Relaxed crystal structures

DyHf3Ir2 (Pmc21), relaxed in r2SCAN:
{"group": "Pmc2_1", "cell": {"a": 4.524, "b": 8.193, "c": 6.731}, "sites": [["Dy", "2a", 0, 0.0724, 0], ["Hf", "2a", 0, 0.3343, 0.3642], ["Hf", "2b", 0.5, 0.178, 0.6562], ["Hf", "2b", 0.5, 0.4257, 0.0198], ["Ir", "2a", 0, 0.3458, 0.7575], ["Ir", "2b", 0.5, 0.1696, 0.2651]]}

Pd3ZnAl2 (Pmma), relaxed in r2SCAN:
{"group": "Pmma", "cell": {"a": 6.095, "b": 3.042, "c": 9.135}, "sites": [["Pd", "2a", 0, 0, 0], ["Pd", "4i", 0.0053, 0, 0.336], ["Zn", "2f", 0.25, 0.5, 0.8329], ["Al", "2f", 0.25, 0.5, 0.1645], ["Al", "2f", 0.25, 0.5, 0.5013]]}

NiPd2ZnAl2 (Pmc21), relaxed in r2SCAN:
{"group": "Pmc2_1", "cell": {"a": 2.899, "b": 9.189, "c": 6.002}, "sites": [["Pd", "2a", 0, -0.0179, 0], ["Ni", "2a", 0, 0.35, -0.0075], ["Pd", "2a", 0, 0.3344, 0.5083], ["Al", "2b", 0.5, 0.4966, 0.2493], ["Zn", "2b", 0.5, 0.1783, 0.2228], ["Al", "2b", 0.5, 0.1735, 0.7769]]}

Pd2PtZnAl2 (Pmc21), relaxed in r2SCAN:
{"group": "Pmc2_1", "cell": {"a": 3.051, "b": 9.083, "c": 6.14}, "sites": [["Pd", "2a", 0, -0.0009, 0], ["Pt", "2a", 0, 0.3379, 0.9903], ["Pd", "2a", 0, 0.3342, 0.5031], ["Al", "2b", 0.5, 0.4978, 0.2472], ["Zn", "2b", 0.5, 0.1662, 0.2487], ["Al", "2b", 0.5, 0.1644, 0.7512]]}

MgPd2PtAl2 (Pmc21), relaxed in r2SCAN:
{"group": "Pmc2_1", "cell": {"a": 2.989, "b": 9.411, "c": 6.267}, "sites": [["Pd", "2a", 0, -0.004, 0], ["Pt", "2a", 0, 0.3439, 0.9811], ["Pd", "2a", 0, 0.3399, 0.5129], ["Al", "2b", 0.5, 0.4908, 0.2463], ["Mg", "2b", 0.5, 0.1712, 0.2455], ["Al", "2b", 0.5, 0.164, 0.7528]]}

Pd2PtCdIn2 (Pmc21), relaxed in r2SCAN:
{"group": "Pmc2_1", "cell": {"a": 3.258, "b": 9.692, "c": 6.602}, "sites": [["Pd", "2a", 0, -0.0042, 0], ["Pt", "2a", 0, 0.3389, 0.9838], ["Pd", "2a", 0, 0.3342, 0.513], ["In", "2b", 0.5, 0.4906, 0.2483], ["Cd", "2b", 0.5, 0.1693, 0.2469], ["In", "2b", 0.5, 0.1614, 0.7532]]}

Pd2PtCdIn2 (Pmc21), relaxed in PBEsol:
{"group": "Pmc2_1", "cell": {"a": 3.245, "b": 9.571, "c": 6.575}, "sites": [["Pd", "2a", 0, -0.0016, 0], ["Pt", "2a", 0, 0.337, 0.9844], ["Pd", "2a", 0, 0.3351, 0.514], ["In", "2b", 0.5, 0.4903, 0.2493], ["Cd", "2b", 0.5, 0.1693, 0.2493], ["In", "2b", 0.5, 0.1607, 0.7507]]}

Pd2PtCd2In (Pmc21), relaxed in r2SCAN:
{"group": "Pmc2_1", "cell": {"a": 3.51, "b": 9.4, "c": 6.242}, "sites": [["Pd", "2a", 0, -0.0015, 0], ["Pt", "2a", 0, 0.3305, 0.0094], ["Pd", "2a", 0, 0.3313, 0.4952], ["Cd", "2b", 0.5, 0.505, 0.2524], ["In", "2b", 0.5, 0.1657, 0.25], ["Cd", "2b", 0.5, 0.1691, 0.7506]]}

Pd2CuZn2Al (Pmc21), relaxed in r2SCAN:
{"group": "Pmc2_1", "cell": {"a": 3.03, "b": 9.035, "c": 5.967}, "sites": [["Pd", "2a", 0, 0.0027, 0], ["Cu", "2a", 0, 0.3368, 0.0004], ["Pd", "2a", 0, 0.3325, 0.4869], ["Zn", "2b", 0.5, 0.5034, 0.2455], ["Al", "2b", 0.5, 0.1687, 0.247], ["Zn", "2b", 0.5, 0.1756, 0.7538]]}

Pd2CuZn2Ga (Pmc21), relaxed in r2SCAN:
{"group": "Pmc2_1", "cell": {"a": 3.343, "b": 8.6, "c": 5.717}, "sites": [["Pd", "2a", 0, 0.0072, 0], ["Cu", "2a", 0, 0.3353, -0.0028], ["Pd", "2a", 0, 0.337, 0.493], ["Zn", "2b", 0.5, 0.5024, 0.2466], ["Ga", "2b", 0.5, 0.1706, 0.2495], ["Zn", "2b", 0.5, 0.1752, 0.7501]]}

Pd2PtHgIn2 (Pmc21), relaxed in r2SCAN:
{"group": "Pmc2_1", "cell": {"a": 3.264, "b": 9.645, "c": 6.698}, "sites": [["Pd", "2a", 0, -0.0097, 0], ["Pt", "2a", 0, 0.3446, 0.9746], ["Pd", "2a", 0, 0.3332, 0.5158], ["In", "2b", 0.5, 0.4883, 0.2442], ["Hg", "2b", 0.5, 0.17, 0.2424], ["In", "2b", 0.5, 0.1617, 0.7573]]}

Pd2CuZn2Al (P4/mmm), relaxed in r2SCAN:
{"group": "P4/mmm", "cell": {"a": 3.001, "c": 9.019}, "sites": [["Al", "1c", 0.5, 0.5, 0], ["Pd", "2g", 0, 0, 0.1659], ["Zn", "2h", 0.5, 0.5, 0.3455], ["Cu", "1b", 0, 0, 0.5]]}

Pd2CuZn2Al (P212121), relaxed in r2SCAN:
{"group": "P2_12_12_1", "cell": {"a": 5.157, "b": 4.903, "c": 12.996}, "sites": [["Cu", "4a", 0.2064, 0.1096, 0.0706], ["Pd", "4a", 0.0327, 0.1207, 0.4131], ["Pd", "4a", 0.1528, 0.1301, 0.742], ["Al", "4a", 0.8486, 0.8576, 0.2597], ["Zn", "4a", 0.7945, 0.902, 0.5849], ["Zn", "4a", 0.9648, 0.9156, 0.9168]]}

NiPd2Ga2Al (P212121), no spin, relaxed in r2SCAN:
{"group": "P2_12_12_1", "cell": {"a": 4.803, "b": 4.8, "c": 14.393}, "sites": [["Ni", "4a", 0.143, 0.1391, 0.0478], ["Pd", "4a", 0.1433, 0.1415, 0.3826], ["Pd", "4a", 0.1459, 0.1503, 0.714], ["Al", "4a", 0.846, 0.8339, 0.2843], ["Ga", "4a", 0.8489, 0.8438, 0.6079], ["Ga", "4a", 0.8399, 0.8575, 0.9503]]}
